Relaxed structures from a DFT study of the step Si-H* + Hf(NEtMe)4 → Si-Hf(NEtMe)3* + HNEtMe on Si(111), with one H on each top Si atom

They can include metastable forms, forms that only their symmetry keeps from distorting, and reference structures, such as a clean host or a free molecule. Many lattices were held, and may come from another functional. Learned potentials proposed many of the starting structures, and made any amorphous part.

A slab (9 C, 41 H, 1 Hf, 3 N and 54 Si atoms), relaxed in r2SCAN+rVV10 with the first 27 atoms held:
108
Lattice="11.531 0 0 -5.7655 9.9861 0 0 0 24" pbc="T T F"
H 1.922 1.11 4.75
H 5.765 1.11 4.75
H 9.609 1.11 4.75
H 0 4.438 4.75
H 3.844 4.438 4.75
H 7.687 4.438 4.75
H -1.922 7.767 4.75
H 1.922 7.767 4.75
H 5.766 7.767 4.75
Si 1.922 1.11 6.246
Si 5.765 1.11 6.246
Si 9.609 1.11 6.246
Si 0 4.438 6.246
Si 3.844 4.438 6.246
Si 7.687 4.438 6.246
Si -1.922 7.767 6.246
Si 1.922 7.767 6.246
Si 5.766 7.767 6.246
Si 0 0 7.03
Si 3.844 0 7.03
Si 7.687 0 7.03
Si -1.922 3.329 7.03
Si 1.922 3.329 7.03
Si 5.766 3.329 7.03
Si -3.844 6.657 7.03
Si 0 6.657 7.03
Si 3.844 6.657 7.03
Si -0.001 0 9.372
Si 7.687 0.013 9.379
Si 1.924 3.33 9.372
Si 5.772 3.334 9.382
Si 9.602 3.332 9.382
Si 7.689 6.65 9.382
Si -0.009 6.651 9.379
Si 3.856 6.651 9.379
Si -1.921 9.985 9.372
Si 0.001 2.221 10.147
Si 3.846 2.218 10.148
Si 1.924 5.552 10.145
Si -3.845 8.876 10.147
Si 0.005 8.874 10.145
Si 3.84 8.874 10.144
Si 7.686 2.228 10.196
Si -1.927 5.541 10.195
Si 5.776 5.545 10.196
Si 0.004 2.219 12.492
Si 3.842 2.215 12.492
Si 1.928 5.548 12.488
Si -3.846 8.879 12.492
Si 0 8.873 12.487
Si 3.842 8.879 12.487
Si 7.684 2.276 12.561
Si -1.969 5.517 12.56
Si 5.819 5.521 12.561
Si 5.765 1.104 13.247
Si 9.61 1.113 13.238
Si 0.006 4.439 13.246
Si 3.85 4.435 13.24
Si -1.924 7.765 13.238
Si 5.763 7.77 13.246
Si 1.922 1.109 13.26
Si 1.923 7.766 13.252
Si 7.69 4.438 13.528
H 5.699 1.062 14.743
H 9.68 1.084 14.727
H 0.075 4.402 14.742
H 3.791 4.388 14.729
H -1.935 7.838 14.727
H 5.76 7.849 14.742
H 1.922 1.108 14.759
H 1.924 7.767 14.752
H 8.461 0.843 16.344
H 6.999 1.809 16.293
H 4.192 2.28 16.337
H -0.219 2.479 16.334
H -1.209 5.162 16.294
H 4.189 5.571 16.343
H 5.755 6.358 16.292
H -1.108 6.912 16.348
H -3.964 8.552 16.335
Hf 7.692 4.441 16.357
H 10.726 0.928 16.943
C 7.903 1.613 16.89
H 3.136 3.56 16.941
C 5.134 5.672 16.89
C -1.494 6.041 16.892
H -2.326 8.827 16.937
N 8.664 2.837 17.082
N 5.817 4.403 17.082
N -2.936 6.084 17.082
C -0.533 1.945 17.235
C 3.883 2.82 17.237
C -3.341 8.551 17.234
H 7.576 1.186 17.851
H 0.325 1.88 17.912
H 3.399 2.11 17.915
C 9.842 2.671 17.917
C 5.086 3.464 17.919
H -0.963 5.972 17.854
H 4.927 6.169 17.85
C -3.385 7.187 17.917
H -3.714 9.325 17.911
H 5.778 2.68 18.243
H -1.352 3.662 18.238
H 7.121 6.979 18.24
H 9.558 2.128 18.834
H 4.755 3.983 18.834
H -2.771 7.216 18.833

A slab (9 C, 41 H, 1 Hf, 3 N and 54 Si atoms), relaxed in rev-vdW-DF2 with the first 27 atoms held:
108
Lattice="11.531 0 0 -5.7655 9.9861 0 0 0 24" pbc="T T F"
H 1.922 1.11 4.75
H 5.765 1.11 4.75
H 9.609 1.11 4.75
H 0 4.438 4.75
H 3.844 4.438 4.75
H 7.687 4.438 4.75
H -1.922 7.767 4.75
H 1.922 7.767 4.75
H 5.766 7.767 4.75
Si 1.922 1.11 6.246
Si 5.765 1.11 6.246
Si 9.609 1.11 6.246
Si 0 4.438 6.246
Si 3.844 4.438 6.246
Si 7.687 4.438 6.246
Si -1.922 7.767 6.246
Si 1.922 7.767 6.246
Si 5.766 7.767 6.246
Si 0 0 7.03
Si 3.844 0 7.03
Si 7.687 0 7.03
Si -1.922 3.329 7.03
Si 1.922 3.329 7.03
Si 5.766 3.329 7.03
Si -3.844 6.657 7.03
Si 0 6.657 7.03
Si 3.844 6.657 7.03
Si -0.001 0.001 9.382
Si 7.688 0.015 9.389
Si 1.924 3.331 9.381
Si 5.772 3.334 9.392
Si 9.602 3.332 9.392
Si -0.012 6.65 9.389
Si 3.857 6.65 9.389
Si 7.69 6.649 9.392
Si -1.921 9.985 9.381
Si 0.001 2.222 10.167
Si 3.847 2.218 10.167
Si 7.686 2.23 10.218
Si -1.929 5.54 10.219
Si 5.778 5.544 10.218
Si 1.923 5.553 10.163
Si -3.845 8.875 10.166
Si 0.006 8.874 10.162
Si 3.84 8.873 10.162
Si 0.005 2.219 12.519
Si 3.843 2.215 12.519
Si 1.927 5.549 12.513
Si -3.845 8.88 12.518
Si 0.002 8.873 12.512
Si 3.843 8.878 12.513
Si 7.685 2.282 12.594
Si -1.974 5.513 12.595
Si 5.825 5.518 12.593
Si 1.923 1.109 13.296
Si 5.767 1.104 13.284
Si 9.611 1.111 13.274
Si 0.007 4.439 13.285
Si 3.85 4.437 13.272
Si -1.922 7.765 13.273
Si 1.924 7.766 13.29
Si 5.764 7.769 13.284
Si 7.69 4.437 13.59
H 1.924 1.108 14.808
H 5.695 1.06 14.793
H 9.684 1.072 14.774
H 0.081 4.399 14.795
H 3.78 4.392 14.773
H -1.924 7.849 14.773
H 1.924 7.766 14.804
H 5.763 7.853 14.793
H 7.004 1.772 16.344
H -1.184 5.183 16.345
H 5.72 6.367 16.341
H 8.486 0.813 16.408
H 4.178 2.253 16.382
H -0.192 2.482 16.379
Hf 7.691 4.44 16.422
H 4.15 5.561 16.407
H -1.097 6.946 16.409
H -3.977 8.575 16.377
C 5.107 5.672 16.95
H 10.755 0.915 16.991
C 7.914 1.587 16.951
H 3.109 3.54 16.988
C -1.481 6.062 16.952
H -2.328 8.858 16.987
N 8.668 2.822 17.138
N 5.801 4.402 17.139
N -2.928 6.096 17.137
C -0.51 1.943 17.287
C 3.867 2.799 17.287
C -3.35 8.572 17.284
H 7.587 1.159 17.923
H -0.948 5.994 17.924
H 4.899 6.17 17.92
H 0.353 1.881 17.971
H 3.384 2.083 17.973
C 9.857 2.665 17.971
C 5.072 3.451 17.972
C -3.389 7.203 17.97
H -3.73 9.349 17.968
H 5.772 2.663 18.298
H -1.339 3.665 18.294
H 7.109 6.991 18.294
H 9.577 2.117 18.897
H 4.734 3.969 18.896
H -2.773 7.237 18.895

A slab (9 C, 41 H, 1 Hf, 3 N and 54 Si atoms), relaxed in PBEsol with the first 27 atoms held:
108
Lattice="11.531 0 0 -5.7655 9.9861 0 0 0 24" pbc="T T F"
H 1.922 1.11 4.75
H 5.765 1.11 4.75
H 9.609 1.11 4.75
H 0 4.438 4.75
H 3.844 4.438 4.75
H 7.687 4.438 4.75
H -1.922 7.767 4.75
H 1.922 7.767 4.75
H 5.766 7.767 4.75
Si 1.922 1.11 6.246
Si 5.765 1.11 6.246
Si 9.609 1.11 6.246
Si 0 4.438 6.246
Si 3.844 4.438 6.246
Si 7.687 4.438 6.246
Si -1.922 7.767 6.246
Si 1.922 7.767 6.246
Si 5.766 7.767 6.246
Si 0 0 7.03
Si 3.844 0 7.03
Si 7.687 0 7.03
Si -1.922 3.329 7.03
Si 1.922 3.329 7.03
Si 5.766 3.329 7.03
Si -3.844 6.657 7.03
Si 0 6.657 7.03
Si 3.844 6.657 7.03
Si -0.001 0 9.372
Si 3.846 -0.001 9.373
Si 7.689 0.013 9.381
Si 1.923 3.331 9.373
Si 5.773 3.334 9.381
Si 9.602 3.333 9.381
Si 3.856 6.65 9.381
Si 7.69 6.649 9.381
Si -0.01 6.652 9.381
Si 0 2.221 10.147
Si 3.847 2.219 10.146
Si 1.923 5.552 10.149
Si -3.843 8.875 10.146
Si 0.006 8.876 10.149
Si 3.842 8.873 10.148
Si 7.687 2.229 10.197
Si -1.928 5.541 10.196
Si 5.777 5.544 10.196
Si 0.003 2.219 12.491
Si 3.844 2.216 12.491
Si 1.926 5.546 12.494
Si -3.843 8.878 12.491
Si 0.001 8.875 12.493
Si 3.846 8.877 12.493
Si 7.687 2.285 12.56
Si -1.977 5.513 12.56
Si 5.827 5.514 12.56
Si 5.77 1.111 13.247
Si 9.609 1.113 13.241
Si -0.001 4.439 13.247
Si 3.853 4.436 13.241
Si -1.923 7.762 13.24
Si 5.769 7.762 13.247
Si 1.923 1.109 13.253
Si 1.925 7.766 13.253
Si 7.69 4.437 13.551
H 9.676 1.088 14.747
H 3.799 4.39 14.748
H -1.935 7.832 14.747
H 1.924 1.108 14.764
H 5.708 1.087 14.76
H 0.05 4.397 14.759
H 1.925 7.766 14.766
H 5.78 7.827 14.759
H 8.519 0.863 16.347
H 7.03 1.812 16.276
H -1.237 5.182 16.275
H 4.177 5.506 16.348
H 5.743 6.321 16.274
H -1.161 6.946 16.347
H 4.165 2.256 16.425
H -0.191 2.471 16.422
Hf 7.689 4.438 16.377
H -3.97 8.58 16.42
C 7.933 1.625 16.9
C 5.13 5.633 16.899
C -1.528 6.057 16.899
H 10.703 0.926 17.037
H 3.142 3.579 17.035
H -2.313 8.805 17.031
N 8.67 2.853 17.122
N 5.826 4.381 17.122
N -2.96 6.08 17.12
C -0.541 1.95 17.33
C 3.887 2.821 17.331
C -3.342 8.54 17.326
H 7.588 1.174 17.856
H -0.965 5.984 17.856
H 4.913 6.158 17.855
H 0.307 1.871 18.031
H 3.395 2.126 18.034
C 9.833 2.702 17.975
C 5.114 3.451 17.976
C -3.411 7.162 17.973
H -3.699 9.314 18.027
H 5.817 2.655 18.284
H -1.358 3.708 18.28
H 7.079 6.952 18.28
H 9.529 2.18 18.91
H 4.812 3.977 18.91
H -2.806 7.162 18.907
